Relaxed point defects in CeMgZr3N6 (Cmc21)

Each is one defect in a periodic cell, named by the atoms that it adds and removes. Nearby atoms may have rearranged, and its site needn't be the most stable one. Unless it was free, the lattice is the bulk crystal's, which may come from another functional.

One N vacancy (Ce10Mg10N59Zr30, net moment 1.7 μB), relaxed in r2SCAN:
109
Lattice="-8.0796 -5.33 0 16.1593 0 0 0 0 16.1104" pbc="T T T"
Mg -1.665 -1.483 0.743
Mg 1.665 -1.483 0.743
Mg 8.08 -1.479 0.754
Mg 4.852 -1.449 0.754
Mg 11.307 -1.449 0.754
N -3.24 -3.006 1.386
N 0 -3.013 1.371
N 3.24 -3.006 1.386
N 6.494 -3.034 1.395
N 9.665 -3.034 1.395
Zr 8.08 -4.478 1.889
Zr -4.875 -4.301 2.124
Zr -1.615 -4.281 2.1
Zr 1.615 -4.281 2.1
Zr 4.875 -4.301 2.124
N 1.604 -0.458 2.617
N 4.886 -0.481 2.635
N 8.08 -0.464 2.599
N 11.273 -0.481 2.635
N 14.555 -0.458 2.617
Ce 6.45 -1.629 3.916
Ce 9.709 -1.629 3.916
N -4.891 -3.336 4.035
N -1.622 -3.34 4.037
N 1.622 -3.34 4.037
N 4.891 -3.336 4.035
Ce 0 -1.707 4.007
Ce 3.239 -1.735 3.976
Ce 12.92 -1.735 3.976
N 1.576 -0.389 5.516
N 4.847 -0.401 5.481
N 8.08 -0.404 5.483
N 11.312 -0.401 5.481
N 14.584 -0.389 5.516
Zr -4.868 -4.306 5.936
Zr -1.615 -4.323 5.945
Zr 1.615 -4.323 5.945
Zr 4.868 -4.306 5.936
Zr 8.08 -4.428 6.213
N -3.238 -2.91 6.709
N 0 -2.923 6.723
N 3.238 -2.91 6.709
N 6.476 -2.924 6.715
N 9.683 -2.924 6.715
Zr -1.657 -1.511 7.382
Zr 1.657 -1.511 7.382
Zr 8.08 -1.458 7.352
Zr 4.854 -1.442 7.362
Zr 11.306 -1.442 7.362
N 0 -0.051 8.026
N 3.237 -0.085 8.009
N 6.462 -0.077 8.003
N 9.697 -0.077 8.003
N 12.922 -0.085 8.009
Mg -3.245 -3.877 8.805
Mg 0 -3.873 8.801
Mg 3.245 -3.877 8.805
Mg 6.429 -3.844 8.846
Mg 9.73 -3.844 8.846
N -1.61 -2.309 9.42
N 1.61 -2.309 9.42
N 4.851 -2.32 9.427
N 8.08 -2.308 9.434
N 11.308 -2.32 9.427
Zr 0 -1.012 10.192
Zr 3.24 -1.012 10.175
Zr 6.469 -1.009 10.167
Zr 9.69 -1.009 10.167
Zr 12.919 -1.012 10.175
N -6.463 -4.866 10.674
N -3.234 -4.86 10.664
N 0 -4.856 10.665
N 3.234 -4.86 10.664
N 6.463 -4.866 10.674
Ce -4.847 -3.609 12.004
Ce -1.619 -3.617 12.01
Ce 1.619 -3.617 12.01
Ce 4.847 -3.609 12.004
Ce 8.08 -3.595 12.013
N 0 -1.984 12.092
N 3.232 -1.986 12.091
N 6.461 -1.981 12.087
N 9.698 -1.981 12.087
N 12.927 -1.986 12.091
N 0 -4.926 13.548
N -6.471 -4.933 13.561
N -3.234 -4.928 13.55
N 3.234 -4.928 13.55
N 6.471 -4.933 13.561
Zr 0 -1.028 13.984
Zr 3.232 -1.018 13.998
Zr 6.467 -0.999 13.992
Zr 9.692 -0.999 13.992
Zr 12.927 -1.018 13.998
N -1.617 -2.407 14.782
N 1.617 -2.407 14.782
N 4.853 -2.41 14.787
N 8.08 -2.408 14.767
N 11.306 -2.41 14.787
Zr -3.229 -3.885 15.418
Zr 0 -3.872 15.415
Zr 3.229 -3.885 15.418
Zr 6.429 -3.843 15.372
Zr 9.73 -3.843 15.372
N 8.08 -5.254 16.085
N -4.848 -5.247 16.073
N -1.621 -5.242 16.066
N 1.621 -5.242 16.066
N 4.848 -5.247 16.073
